Relaxed surfaces of Cu9Na (P4/nmm)

Miller indices refer to the conventional cell with roughly a = 3.6 Å, c = 21.8 Å. A slab's termination, or an adsorbate's site, needn't be the most stable one. Unless it was free, the lattice is the bulk crystal's, which may come from another functional.

A (001) slab (18 Cu and 2 Na atoms), relaxed in r2SCAN+rVV10:
20
Lattice="3.5176 0 0 0 3.5176 0 0 0 34.0871" pbc="T T F"
Na 0.879 0.879 7.444
Cu 2.638 0.879 9.792
Cu 0.879 2.638 9.792
Cu 0.879 0.879 11.59
Cu 2.638 2.638 11.589
Cu 2.638 0.879 13.407
Cu 0.879 2.638 13.407
Cu 0.879 0.879 15.226
Cu 2.638 2.638 15.226
Cu 2.638 0.879 17.044
Cu 0.879 2.638 17.044
Cu 0.879 0.879 18.861
Cu 2.638 2.638 18.861
Cu 2.638 0.879 20.68
Cu 0.879 2.638 20.68
Cu 0.879 0.879 22.498
Cu 2.638 2.638 22.497
Cu 2.638 0.879 24.295
Cu 0.879 2.638 24.295
Na 2.638 2.638 26.643

A (112) slab (90 Cu and 10 Na atoms), relaxed in r2SCAN+rVV10:
100
Lattice="4.9746 0 0 0 22.9314 0 0 0 26.2839" pbc="T T F"
Na 0 14.2 6.38
Cu 0 0.401 7.49
Cu 2.487 0.402 7.49
Cu 1.246 17.801 7.532
Cu 3.728 17.801 7.532
Cu 1.249 5.829 7.611
Cu 3.725 5.829 7.611
Cu 2.487 15.798 8.246
Cu 1.244 21.32 8.191
Cu 3.731 21.32 8.191
Cu 0 3.862 8.254
Cu 2.487 3.858 8.262
Cu 0 15.888 8.395
Cu 1.243 1.883 9.005
Cu 3.732 1.883 9.005
Cu 0 19.337 8.997
Cu 2.487 19.341 8.994
Na 0 8.021 9.117
Cu 1.235 13.897 9.18
Cu 3.739 13.897 9.18
Na 2.487 11.286 9.603
Cu 1.242 5.361 9.935
Cu 3.733 5.361 9.935
Cu 1.256 17.335 9.944
Cu 3.719 17.335 9.944
Cu 0 22.775 9.854
Cu 2.487 22.776 9.855
Cu 0 3.332 10.676
Cu 2.487 3.333 10.683
Cu 1.243 20.758 10.66
Cu 3.731 20.758 10.66
Cu 0 15.31 10.801
Cu 2.487 15.313 10.763
Cu 1.244 1.313 11.467
Cu 3.731 1.313 11.467
Cu 0 18.779 11.527
Cu 2.487 18.785 11.533
Na 2.487 7.482 11.632
Cu 1.247 13.265 11.571
Cu 3.728 13.265 11.571
Na 0 10.628 12.185
Cu 1.244 4.82 12.305
Cu 3.731 4.82 12.305
Cu 0 22.222 12.288
Cu 2.487 22.219 12.286
Cu 1.246 16.778 12.389
Cu 3.729 16.778 12.389
Cu 0 2.8 13.093
Cu 2.487 2.796 13.103
Cu 1.242 20.234 13.142
Cu 3.733 20.234 13.142
Cu 0 14.735 13.191
Cu 2.487 14.74 13.18
Cu 1.246 0.758 13.895
Cu 3.729 0.758 13.895
Cu 1.244 12.715 13.979
Cu 3.731 12.715 13.979
Cu 0 18.245 13.996
Cu 2.487 18.248 13.998
Na 0 6.907 14.099
Cu 1.247 4.27 14.712
Cu 3.728 4.27 14.712
Na 2.487 10.053 14.652
Cu 1.244 16.223 14.817
Cu 3.731 16.223 14.817
Cu 0 21.688 14.757
Cu 2.487 21.682 14.751
Cu 0 2.225 15.483
Cu 2.487 2.222 15.521
Cu 0 14.204 15.607
Cu 2.487 14.203 15.601
Cu 1.243 19.709 15.624
Cu 3.731 19.709 15.624
Cu 1.256 0.201 16.34
Cu 3.719 0.201 16.34
Cu 1.242 12.175 16.349
Cu 3.733 12.175 16.349
Cu 0 17.692 16.43
Cu 2.487 17.691 16.429
Na 2.487 6.25 16.681
Cu 1.235 3.639 17.104
Cu 3.739 3.639 17.104
Na 0 9.515 17.167
Cu 1.243 15.653 17.279
Cu 3.732 15.653 17.279
Cu 0 21.13 17.287
Cu 2.487 21.126 17.29
Cu 0 1.647 17.889
Cu 2.487 1.737 18.038
Cu 0 13.673 18.03
Cu 2.487 13.677 18.022
Cu 1.244 19.147 18.092
Cu 3.731 19.147 18.092
Cu 1.249 11.707 18.673
Cu 3.725 11.707 18.673
Cu 0 17.134 18.794
Cu 2.487 17.133 18.794
Cu 1.246 22.666 18.752
Cu 3.728 22.666 18.752
Na 0 3.335 19.904

A (101) slab (54 Cu and 6 Na atoms), relaxed in r2SCAN+rVV10:
60
Lattice="3.5176 0 0 0 22.66 0 0 0 25.7503" pbc="T T F"
Cu 2.638 15.154 7.422
Cu 0.879 16.852 7.62
Cu 2.638 18.593 7.87
Cu 0.879 20.342 8.146
Cu 2.638 22.094 8.447
Na 2.638 12.413 8.634
Cu 0.879 1.186 8.771
Cu 2.638 2.923 9.12
Cu 0.879 14.778 9.066
Cu 2.638 16.56 9.347
Cu 0.879 4.654 9.483
Cu 0.879 18.314 9.605
Cu 2.638 6.304 9.91
Na 0.879 8.672 9.947
Cu 2.638 20.053 9.885
Cu 0.879 21.786 10.174
Cu 2.638 0.849 10.502
Cu 0.879 2.583 10.839
Cu 2.638 14.463 10.778
Cu 0.879 16.247 11.077
Cu 2.638 4.302 11.215
Cu 2.638 18.006 11.378
Cu 0.879 6.083 11.559
Cu 0.879 19.744 11.67
Cu 2.638 21.458 11.976
Na 2.638 11.735 12.115
Cu 0.879 0.516 12.283
Cu 0.879 14.163 12.477
Cu 2.638 2.24 12.613
Cu 2.638 15.929 12.809
Cu 0.879 4.001 12.942
Cu 0.879 17.69 13.137
Cu 2.638 5.767 13.273
Cu 2.638 19.413 13.467
Na 0.879 8.194 13.636
Cu 0.879 21.132 13.774
Cu 2.638 0.186 14.08
Cu 2.638 13.847 14.192
Cu 0.879 1.924 14.373
Cu 0.879 15.628 14.536
Cu 2.638 3.682 14.673
Cu 2.638 17.347 14.912
Cu 0.879 5.467 14.972
Cu 0.879 19.081 15.248
Cu 2.638 20.804 15.577
Na 2.638 11.258 15.803
Cu 0.879 13.626 15.84
Cu 0.879 22.536 15.866
Cu 2.638 1.615 16.145
Cu 2.638 15.276 16.267
Cu 0.879 3.37 16.403
Cu 0.879 17.006 16.631
Cu 2.638 5.152 16.684
Cu 2.638 18.744 16.98
Na 0.879 7.517 17.117
Cu 0.879 20.495 17.303
Cu 2.638 22.248 17.605
Cu 0.879 1.337 17.881
Cu 2.638 3.078 18.13
Cu 0.879 4.776 18.329

A (103) slab (72 Cu and 8 Na atoms), relaxed in r2SCAN+rVV10:
80
Lattice="3.5176 0 0 0 24.748 0 0 0 32.1174" pbc="T T F"
Cu 2.638 13.721 7.495
Na 2.638 10.837 7.827
Cu 0.879 15.262 8.191
Cu 2.638 16.835 8.932
Cu 0.879 12.853 8.965
Cu 0.879 18.428 9.691
Cu 2.638 14.459 9.762
Cu 2.638 12.022 10.52
Cu 0.879 16.063 10.515
Cu 2.638 20.026 10.471
Na 2.638 9.12 11.082
Cu 0.879 13.636 11.325
Cu 2.638 17.66 11.27
Cu 0.879 21.62 11.271
Cu 0.879 19.251 12.036
Cu 0.879 11.231 12.092
Cu 2.638 15.251 12.113
Cu 2.638 23.195 12.081
Cu 2.638 20.828 12.838
Cu 0.879 0.012 12.885
Cu 2.638 12.831 12.893
Cu 0.879 16.861 12.879
Cu 0.879 22.407 13.644
Cu 2.638 1.488 13.733
Cu 2.638 10.431 13.681
Cu 0.879 14.455 13.69
Cu 2.638 18.444 13.655
Na 2.638 7.451 14.349
Na 0.879 3.759 14.433
Cu 0.879 20.027 14.443
Cu 0.879 12.055 14.46
Cu 2.638 16.055 14.482
Cu 2.638 23.963 14.471
Cu 0.879 0.827 15.264
Cu 0.879 9.681 15.258
Cu 2.638 13.663 15.27
Cu 0.879 17.649 15.256
Cu 2.638 21.608 15.261
Cu 2.638 19.23 16.05
Cu 2.638 11.281 16.052
Cu 0.879 15.267 16.068
Cu 0.879 23.215 16.066
Cu 0.879 20.834 16.847
Cu 2.638 0.067 16.859
Cu 2.638 8.922 16.853
Cu 0.879 12.889 16.857
Cu 2.638 16.848 16.861
Cu 0.879 10.534 17.647
Cu 0.879 18.441 17.636
Na 2.638 5.99 17.684
Cu 2.638 14.47 17.675
Cu 2.638 22.441 17.657
Na 0.879 2.297 17.769
Cu 0.879 8.26 18.384
Cu 2.638 20.042 18.427
Cu 0.879 24.066 18.436
Cu 2.638 12.09 18.473
Cu 0.879 16.053 18.462
Cu 2.638 9.737 19.233
Cu 2.638 17.636 19.238
Cu 0.879 21.665 19.224
Cu 0.879 13.669 19.279
Cu 0.879 11.302 20.037
Cu 0.879 19.246 20.004
Cu 2.638 23.265 20.025
Cu 2.638 15.245 20.081
Cu 2.638 12.877 20.846
Cu 0.879 16.837 20.847
Cu 2.638 20.861 20.793
Na 0.879 0.629 21.035
Cu 0.879 14.471 21.646
Cu 2.638 18.434 21.603
Cu 0.879 22.475 21.598
Cu 2.638 16.069 22.427
Cu 0.879 20.038 22.356
Cu 0.879 17.662 23.186
Cu 2.638 21.644 23.153
Cu 2.638 19.235 23.926
Na 0.879 23.66 24.29
Cu 0.879 20.776 24.622

A (114) slab (90 Cu and 10 Na atoms), relaxed in r2SCAN+rVV10 with the first 40 atoms held:
100
Lattice="4.9746 0 0 0 24.4968 0 0 0 25.7834" pbc="T T F"
Cu 0 3.452 10.754
Cu 2.487 3.452 10.754
Cu 0 15.994 10.885
Cu 2.487 15.994 10.885
Cu 1.244 1.29 11.154
Cu 3.731 1.29 11.154
Cu 1.244 13.854 11.295
Cu 3.731 13.854 11.295
Na 2.487 11.148 11.453
Cu 0 23.625 11.554
Cu 2.487 23.625 11.555
Cu 1.244 21.466 11.956
Cu 3.731 21.466 11.956
Cu 0 19.307 12.357
Cu 2.487 19.307 12.357
Na 2.487 7.288 12.459
Cu 1.244 4.581 12.617
Cu 3.731 4.581 12.617
Cu 1.244 17.146 12.758
Cu 3.731 17.146 12.758
Cu 0 2.441 13.027
Cu 2.487 2.441 13.027
Cu 0 14.984 13.158
Cu 2.487 14.984 13.158
Cu 1.244 0.28 13.427
Cu 3.731 0.28 13.427
Cu 1.244 12.844 13.567
Cu 3.731 12.844 13.567
Na 0 10.137 13.726
Cu 0 22.615 13.828
Cu 2.487 22.615 13.827
Cu 1.244 20.456 14.229
Cu 3.731 20.456 14.229
Cu 0 18.297 14.63
Cu 2.487 18.297 14.63
Na 0 6.278 14.732
Cu 1.244 3.571 14.89
Cu 3.731 3.571 14.89
Cu 1.244 16.135 15.03
Cu 3.731 16.135 15.03
Na 2.487 9.019 7.416
Cu 1.244 23.467 7.495
Cu 3.731 23.467 7.495
Cu 0 21.347 7.818
Cu 2.487 21.346 7.818
Cu 1.244 6.507 8.211
Cu 3.731 6.507 8.211
Cu 1.243 19.215 8.21
Cu 3.732 19.215 8.21
Cu 0 4.429 8.508
Cu 2.487 4.43 8.507
Cu 0 17.083 8.59
Cu 2.487 17.087 8.591
Cu 1.244 2.31 8.86
Cu 3.731 2.31 8.86
Na 0 12.299 8.966
Cu 1.247 14.985 9.056
Cu 3.728 14.985 9.056
Cu 0 0.196 9.237
Cu 2.487 0.195 9.238
Cu 1.244 22.5 9.704
Cu 3.731 22.5 9.704
Na 0 8.366 10.105
Cu 0 20.329 10.085
Cu 2.487 20.329 10.085
Cu 1.24 5.578 10.405
Cu 3.735 5.578 10.405
Cu 1.243 18.166 10.484
Cu 3.731 18.166 10.484
Cu 0 1.395 15.27
Cu 2.487 1.397 15.273
Cu 0 14.002 15.423
Cu 2.487 14.007 15.423
Cu 1.244 23.735 15.699
Cu 3.731 23.735 15.699
Cu 1.247 11.873 15.781
Cu 3.727 11.873 15.781
Na 2.487 9.081 16.076
Cu 0 21.569 16.084
Cu 2.487 21.569 16.085
Cu 1.244 19.373 16.545
Cu 3.731 19.373 16.545
Cu 0 17.261 16.927
Cu 2.487 17.26 16.927
Cu 1.24 2.421 17.1
Cu 3.735 2.421 17.1
Na 2.487 5.109 17.222
Cu 1.243 15.14 17.306
Cu 3.731 15.14 17.306
Cu 0 0.33 17.581
Cu 2.487 0.335 17.582
Cu 0 13.024 17.676
Cu 2.487 13.026 17.675
Cu 1.243 10.946 17.971
Cu 3.731 10.946 17.971
Cu 1.244 22.705 17.972
Cu 3.73 22.705 17.972
Cu 0 20.587 18.29
Cu 2.487 20.585 18.291
Na 0 8.424 18.743

A (102) slab (72 Cu and 8 Na atoms), relaxed in r2SCAN+rVV10:
80
Lattice="3.5176 0 0 0 23.4648 0 0 0 30.8973" pbc="T T F"
Cu 2.638 14.52 7.477
Cu 0.879 16.155 7.943
Na 2.638 11.701 8.238
Cu 2.638 17.827 8.452
Cu 0.879 19.517 8.983
Cu 0.879 13.877 9.051
Cu 2.638 21.216 9.535
Cu 2.638 15.591 9.606
Cu 0.879 17.289 10.124
Cu 0.879 22.912 10.106
Cu 2.638 18.98 10.649
Cu 2.638 1.125 10.693
Cu 2.638 13.283 10.704
Cu 0.879 20.669 11.187
Cu 0.879 2.792 11.285
Cu 0.879 15.001 11.268
Na 2.638 10.422 11.683
Cu 2.638 16.713 11.82
Cu 2.638 22.346 11.764
Cu 2.638 4.372 11.927
Cu 0.879 0.558 12.345
Na 0.879 6.712 12.295
Cu 0.879 12.727 12.361
Cu 0.879 18.417 12.353
Cu 2.638 14.429 12.929
Cu 2.638 20.096 12.901
Cu 2.638 2.216 12.954
Cu 0.879 3.934 13.535
Cu 0.879 16.148 13.492
Cu 0.879 21.775 13.462
Cu 2.638 12.172 14.04
Cu 2.638 17.845 14.052
Cu 2.638 23.454 14.055
Cu 0.879 1.694 14.63
Cu 0.879 13.881 14.587
Cu 0.879 19.531 14.598
Na 2.638 9.291 15.023
Cu 2.638 3.391 15.202
Cu 2.638 15.586 15.166
Cu 2.638 21.207 15.164
Cu 0.879 11.637 15.696
Cu 0.879 17.286 15.733
Cu 0.879 22.907 15.731
Na 0.879 5.737 15.875
Cu 2.638 1.146 16.31
Cu 2.638 13.334 16.268
Cu 2.638 18.962 16.3
Cu 0.879 15.039 16.843
Cu 0.879 20.647 16.845
Cu 0.879 2.856 16.857
Cu 2.638 11.094 17.362
Cu 2.638 16.718 17.435
Cu 2.638 22.344 17.405
Cu 0.879 12.812 17.943
Cu 0.879 0.599 17.969
Cu 0.879 18.397 17.996
Cu 2.638 2.301 18.537
Cu 2.638 20.075 18.544
Na 2.638 8.315 18.602
Cu 2.638 14.469 18.552
Cu 0.879 10.656 18.97
Cu 0.879 16.146 19.133
Cu 0.879 21.779 19.077
Na 0.879 4.606 19.214
Cu 2.638 0.026 19.63
Cu 2.638 12.236 19.613
Cu 2.638 17.823 19.71
Cu 0.879 1.745 20.194
Cu 0.879 13.902 20.205
Cu 0.879 19.512 20.248
Cu 2.638 15.58 20.791
Cu 2.638 21.203 20.773
Cu 0.879 22.902 21.291
Cu 0.879 17.276 21.363
Cu 2.638 1.151 21.847
Cu 2.638 18.975 21.915
Cu 0.879 20.665 22.445
Na 0.879 3.327 22.659
Cu 2.638 22.337 22.955
Cu 0.879 0.508 23.42

A (114) slab (90 Cu and 10 Na atoms), relaxed in r2SCAN+rVV10 with the first 35 atoms held:
100
Lattice="4.9746 0 0 0 24.4968 0 0 0 26.0828" pbc="T T F"
Cu 0 22.615 11.051
Cu 2.487 22.615 11.051
Cu 1.244 20.456 11.453
Cu 3.731 20.456 11.453
Cu 0 18.297 11.854
Cu 2.487 18.297 11.854
Na 0 6.278 11.956
Cu 1.244 3.571 12.114
Cu 3.731 3.571 12.114
Cu 1.244 16.135 12.254
Cu 3.731 16.135 12.254
Cu 0 1.431 12.524
Cu 2.487 1.431 12.524
Cu 0 13.974 12.654
Cu 2.487 13.974 12.654
Cu 1.244 23.766 12.924
Cu 3.731 23.766 12.924
Cu 1.244 11.834 13.064
Cu 3.731 11.834 13.064
Na 2.487 9.127 13.222
Cu 0 21.605 13.324
Cu 2.487 21.605 13.324
Cu 1.244 19.446 13.726
Cu 3.731 19.446 13.726
Cu 0 17.287 14.127
Cu 2.487 17.286 14.127
Na 2.487 5.267 14.229
Cu 1.244 2.561 14.387
Cu 3.731 2.561 14.387
Cu 1.244 15.125 14.527
Cu 3.731 15.125 14.527
Cu 0 0.421 14.797
Cu 2.487 0.421 14.797
Cu 0 12.963 14.927
Cu 2.487 12.964 14.927
Na 0 7.98 6.953
Cu 1.243 5.45 7.706
Cu 3.731 5.45 7.706
Cu 1.244 18.188 7.788
Cu 3.731 18.188 7.788
Cu 0 3.371 8.002
Cu 2.487 3.37 8.004
Cu 0 16.078 8.103
Cu 2.487 16.073 8.101
Cu 1.243 1.257 8.376
Cu 3.731 1.257 8.376
Na 2.487 11.317 8.421
Cu 1.239 13.994 8.586
Cu 3.735 13.994 8.586
Cu 0 23.634 8.775
Cu 2.487 23.635 8.775
Cu 1.244 21.512 9.157
Cu 3.731 21.512 9.157
Cu 0 19.392 9.536
Cu 2.487 19.392 9.536
Na 2.487 7.323 9.593
Cu 1.247 4.527 9.895
Cu 3.727 4.527 9.895
Cu 1.244 17.2 9.999
Cu 3.731 17.2 9.999
Cu 0 2.4 10.26
Cu 2.487 2.395 10.259
Cu 0 15.034 10.41
Cu 2.487 15.034 10.407
Cu 1.243 0.261 10.653
Cu 3.731 0.261 10.653
Cu 1.246 12.861 10.787
Cu 3.728 12.861 10.787
Na 0 10.168 10.851
Cu 1.243 22.744 15.198
Cu 3.731 22.744 15.198
Cu 1.24 10.85 15.291
Cu 3.734 10.85 15.291
Na 0 8.058 15.578
Cu 0 20.586 15.599
Cu 2.487 20.586 15.599
Cu 1.243 18.43 15.998
Cu 3.731 18.43 15.998
Cu 0 16.268 16.38
Cu 2.487 16.268 16.38
Cu 1.247 1.423 16.626
Cu 3.728 1.423 16.626
Na 0 4.108 16.71
Cu 1.244 14.088 16.84
Cu 3.731 14.088 16.84
Cu 0 23.82 17.088
Cu 2.487 23.815 17.086
Cu 0 11.987 17.206
Cu 2.487 11.986 17.206
Cu 1.244 9.909 17.478
Cu 3.731 9.909 17.478
Cu 1.243 21.684 17.476
Cu 3.731 21.684 17.476
Cu 0 19.549 17.874
Cu 2.487 19.55 17.874
Na 2.487 7.404 18.271
Cu 1.244 17.418 18.266
Cu 3.731 17.418 18.266
Cu 0 15.297 18.589
Cu 2.487 15.297 18.589

A (114) slab (90 Cu and 10 Na atoms), relaxed in r2SCAN+rVV10:
100
Lattice="4.9746 0 0 0 24.4968 0 0 0 26.0539" pbc="T T F"
Cu 0 14.248 7.428
Cu 2.487 14.238 7.429
Na 2.487 9.534 7.612
Cu 1.237 12.158 7.801
Cu 3.737 12.158 7.801
Cu 1.244 23.81 7.885
Cu 3.731 23.81 7.885
Cu 0 21.695 8.139
Cu 2.487 21.695 8.139
Cu 1.244 19.569 8.469
Cu 3.731 19.569 8.469
Na 2.487 5.059 8.622
Cu 0 17.439 8.793
Cu 2.487 17.439 8.794
Cu 1.244 15.352 9.214
Cu 3.731 15.352 9.214
Cu 1.248 2.525 9.461
Cu 3.727 2.525 9.461
Cu 0 0.457 9.686
Cu 2.487 0.455 9.685
Cu 0 13.173 9.661
Cu 2.487 13.17 9.658
Na 0 8.237 10.024
Cu 1.244 10.971 9.958
Cu 3.731 10.971 9.958
Cu 1.244 22.783 10.071
Cu 3.731 22.783 10.071
Cu 0 20.623 10.38
Cu 2.487 20.624 10.38
Cu 1.244 18.471 10.72
Cu 3.731 18.471 10.72
Cu 0 16.354 11.131
Cu 2.487 16.354 11.132
Na 0 4.308 11.351
Cu 1.244 14.229 11.529
Cu 3.731 14.229 11.529
Cu 1.239 1.492 11.646
Cu 3.735 1.492 11.646
Cu 0 12.048 11.855
Cu 2.487 12.051 11.855
Cu 0 23.864 11.966
Cu 2.487 23.87 11.966
Cu 1.244 9.898 12.186
Cu 3.73 9.898 12.186
Na 2.487 7.158 12.306
Cu 1.244 21.704 12.293
Cu 3.731 21.704 12.293
Cu 0 19.549 12.624
Cu 2.487 19.548 12.624
Cu 1.244 17.425 13.027
Cu 3.731 17.425 13.027
Cu 0 15.302 13.43
Cu 2.487 15.302 13.43
Na 2.487 3.196 13.748
Cu 1.244 13.146 13.761
Cu 3.731 13.146 13.761
Cu 1.244 0.456 13.868
Cu 3.73 0.456 13.868
Cu 0 10.986 14.088
Cu 2.487 10.981 14.088
Cu 0 22.802 14.199
Cu 2.487 22.8 14.199
Cu 1.239 8.861 14.407
Cu 3.735 8.861 14.407
Cu 1.244 20.622 14.525
Cu 3.731 20.622 14.525
Na 0 6.046 14.703
Cu 0 18.496 14.923
Cu 2.487 18.497 14.922
Cu 1.244 16.379 15.334
Cu 3.731 16.379 15.334
Cu 0 14.227 15.674
Cu 2.487 14.226 15.674
Na 0 2.117 16.03
Cu 1.244 12.068 15.983
Cu 3.731 12.068 15.983
Cu 1.244 23.879 16.096
Cu 3.731 23.879 16.096
Cu 0 9.897 16.368
Cu 2.487 9.899 16.369
Cu 0 21.677 16.393
Cu 2.487 21.681 16.396
Cu 1.248 7.829 16.593
Cu 3.727 7.829 16.593
Cu 1.244 19.498 16.84
Cu 3.731 19.498 16.84
Cu 0 17.411 17.261
Cu 2.487 17.412 17.26
Na 2.487 5.295 17.432
Cu 1.244 15.282 17.585
Cu 3.731 15.282 17.585
Cu 0 13.156 17.915
Cu 2.487 13.156 17.915
Cu 1.244 11.041 18.169
Cu 3.731 11.041 18.169
Cu 1.237 22.692 18.253
Cu 3.737 22.692 18.253
Na 2.487 0.82 18.442
Cu 0 20.603 18.626
Cu 2.487 20.612 18.625

A (113) slab (90 Cu and 10 Na atoms), relaxed in r2SCAN+rVV10:
100
Lattice="4.9746 0 0 2.4873 23.5963 0 0 0 26.5498" pbc="T T F"
Cu 3.731 17.143 7.436
Cu 6.219 17.143 7.436
Na 4.975 6.839 7.692
Cu 2.487 15.076 7.952
Cu 4.975 15.081 7.955
Cu 2.487 22.629 8.027
Cu 4.975 22.629 8.027
Cu 3.731 20.548 8.49
Cu 6.219 20.548 8.49
Cu 3.735 13.057 8.625
Cu 6.214 13.057 8.625
Na 2.487 10.377 8.709
Cu 1.242 4.429 8.763
Cu 3.732 4.429 8.763
Cu 2.487 18.489 9.068
Cu 4.975 18.489 9.068
Cu 2.487 2.383 9.187
Cu 4.975 2.383 9.188
Cu 1.243 0.325 9.703
Cu 3.731 0.325 9.703
Cu 3.731 16.368 9.745
Cu 6.219 16.368 9.745
Cu 2.487 21.792 10.312
Cu 4.975 21.792 10.312
Cu 2.487 14.264 10.351
Cu 4.975 14.265 10.354
Na 2.487 6.434 10.458
Cu 3.729 12.129 10.903
Cu 6.221 12.129 10.903
Cu 3.731 19.698 10.882
Cu 6.218 19.698 10.882
Cu 1.249 3.642 11.021
Cu 3.726 3.642 11.021
Na 4.975 9.438 11.222
Cu 2.487 1.549 11.536
Cu 4.975 1.556 11.536
Cu 2.487 17.624 11.497
Cu 4.975 17.623 11.497
Cu 3.731 15.529 12.111
Cu 6.219 15.529 12.111
Cu 3.731 23.055 12.087
Cu 6.219 23.055 12.087
Cu 2.487 13.412 12.674
Cu 4.975 13.408 12.672
Cu 2.487 20.954 12.67
Cu 4.975 20.955 12.67
Na 4.975 5.552 12.898
Cu 1.244 11.31 13.229
Cu 3.731 11.31 13.229
Cu 1.243 2.847 13.321
Cu 3.731 2.847 13.321
Cu 3.731 18.877 13.275
Cu 6.218 18.877 13.275
Na 2.487 8.605 13.652
Cu 2.487 0.749 13.878
Cu 4.975 0.745 13.876
Cu 2.487 16.799 13.879
Cu 4.975 16.798 13.88
Cu 3.731 22.224 14.438
Cu 6.219 22.224 14.438
Cu 3.731 14.698 14.463
Cu 6.219 14.698 14.463
Cu 2.487 12.602 15.014
Cu 4.975 12.608 15.014
Cu 2.487 20.129 15.053
Cu 4.975 20.13 15.053
Na 2.487 4.72 15.328
Cu 1.238 10.515 15.529
Cu 3.736 10.515 15.529
Cu 1.241 2.028 15.647
Cu 3.733 2.028 15.647
Cu 3.731 18.056 15.667
Cu 6.218 18.056 15.667
Na 4.975 7.723 16.092
Cu 2.487 15.961 16.237
Cu 4.975 15.962 16.238
Cu 2.487 23.49 16.198
Cu 4.975 23.489 16.196
Cu 3.731 13.832 16.847
Cu 6.218 13.832 16.847
Cu 3.731 21.386 16.805
Cu 6.219 21.386 16.805
Cu 2.487 11.774 17.362
Cu 4.975 11.775 17.363
Cu 2.487 19.265 17.482
Cu 4.975 19.265 17.482
Na 4.975 3.781 17.841
Cu 1.245 9.728 17.787
Cu 3.729 9.728 17.787
Cu 1.248 1.1 17.925
Cu 3.727 1.1 17.925
Cu 3.731 17.206 18.059
Cu 6.219 17.206 18.059
Cu 2.487 15.125 18.523
Cu 4.975 15.125 18.522
Cu 2.487 22.677 18.597
Cu 4.975 22.672 18.595
Na 2.487 7.319 18.857
Cu 3.731 20.611 19.114
Cu 6.219 20.611 19.114

A (113) slab (90 Cu and 10 Na atoms), relaxed in r2SCAN+rVV10 with the first 39 atoms held:
100
Lattice="4.9746 0 0 2.4873 23.5963 0 0 0 26.0802" pbc="T T F"
Cu 1.244 5.281 10.909
Cu 3.731 5.281 10.909
Cu 3.731 21.237 10.984
Cu 6.218 21.237 10.984
Cu 3.731 13.596 11.059
Cu 6.218 13.596 11.059
Cu 2.487 3.19 11.523
Cu 4.975 3.19 11.523
Na 4.975 10.918 11.477
Cu 2.487 19.126 11.591
Cu 4.975 19.126 11.591
Cu 1.244 1.077 12.129
Cu 3.731 1.077 12.129
Cu 3.731 17.013 12.198
Cu 6.218 17.013 12.198
Cu 2.487 22.561 12.736
Cu 4.975 22.56 12.736
Cu 2.487 14.9 12.804
Cu 4.975 14.9 12.804
Na 4.975 7.173 12.85
Cu 1.244 4.494 13.268
Cu 3.731 4.494 13.268
Cu 3.731 20.45 13.343
Cu 6.218 20.45 13.343
Cu 3.731 12.81 13.418
Cu 6.218 12.81 13.418
Na 2.487 10.131 13.836
Cu 2.487 2.403 13.882
Cu 4.975 2.403 13.882
Cu 2.487 18.339 13.951
Cu 4.975 18.34 13.951
Cu 1.244 0.29 14.489
Cu 3.731 0.29 14.489
Cu 3.731 16.227 14.558
Cu 6.218 16.227 14.558
Cu 2.487 21.774 15.096
Cu 4.975 21.774 15.096
Cu 2.487 14.114 15.164
Cu 4.975 14.114 15.164
Cu 1.244 2.588 7.491
Cu 3.731 2.588 7.491
Na 4.975 8.434 7.632
Cu 3.73 18.614 7.561
Cu 6.219 18.614 7.561
Cu 2.487 0.523 8.017
Cu 4.975 0.523 8.017
Cu 2.487 16.537 8.072
Cu 4.975 16.542 8.074
Cu 1.244 5.993 8.62
Cu 3.731 5.993 8.62
Cu 3.731 22.047 8.589
Cu 6.218 22.047 8.589
Cu 3.735 14.514 8.757
Cu 6.214 14.514 8.757
Na 2.487 11.833 8.889
Cu 2.487 3.962 9.122
Cu 4.975 3.964 9.119
Cu 2.487 19.985 9.18
Cu 4.975 19.984 9.179
Cu 1.244 1.854 9.792
Cu 3.731 1.854 9.792
Cu 3.731 17.845 9.853
Cu 6.219 17.845 9.853
Na 2.487 8.011 10.357
Cu 2.487 23.332 10.369
Cu 4.975 23.332 10.369
Cu 2.487 15.726 10.469
Cu 4.975 15.728 10.471
Na 2.487 6.36 15.304
Cu 1.241 3.693 15.629
Cu 3.734 3.693 15.629
Cu 3.734 12.043 15.728
Cu 6.215 12.043 15.728
Cu 3.731 19.669 15.71
Cu 6.218 19.669 15.71
Cu 2.487 1.55 16.207
Cu 4.975 1.551 16.209
Na 4.974 9.298 16.291
Cu 2.487 17.547 16.29
Cu 4.975 17.547 16.29
Cu 3.731 23.001 16.897
Cu 6.219 23.001 16.897
Cu 3.731 15.416 16.955
Cu 6.218 15.416 16.955
Cu 2.487 13.359 17.524
Cu 4.974 13.361 17.524
Cu 2.487 20.94 17.493
Cu 4.974 20.94 17.493
Na 4.974 5.456 17.825
Cu 1.249 2.789 17.92
Cu 3.726 2.789 17.92
Cu 1.244 11.322 18.002
Cu 3.73 11.322 18.002
Cu 3.731 18.855 18.064
Cu 6.218 18.855 18.064
Cu 2.487 0.748 18.526
Cu 4.975 0.755 18.526
Cu 2.487 16.78 18.585
Cu 4.974 16.779 18.584
Na 2.487 8.902 19.026
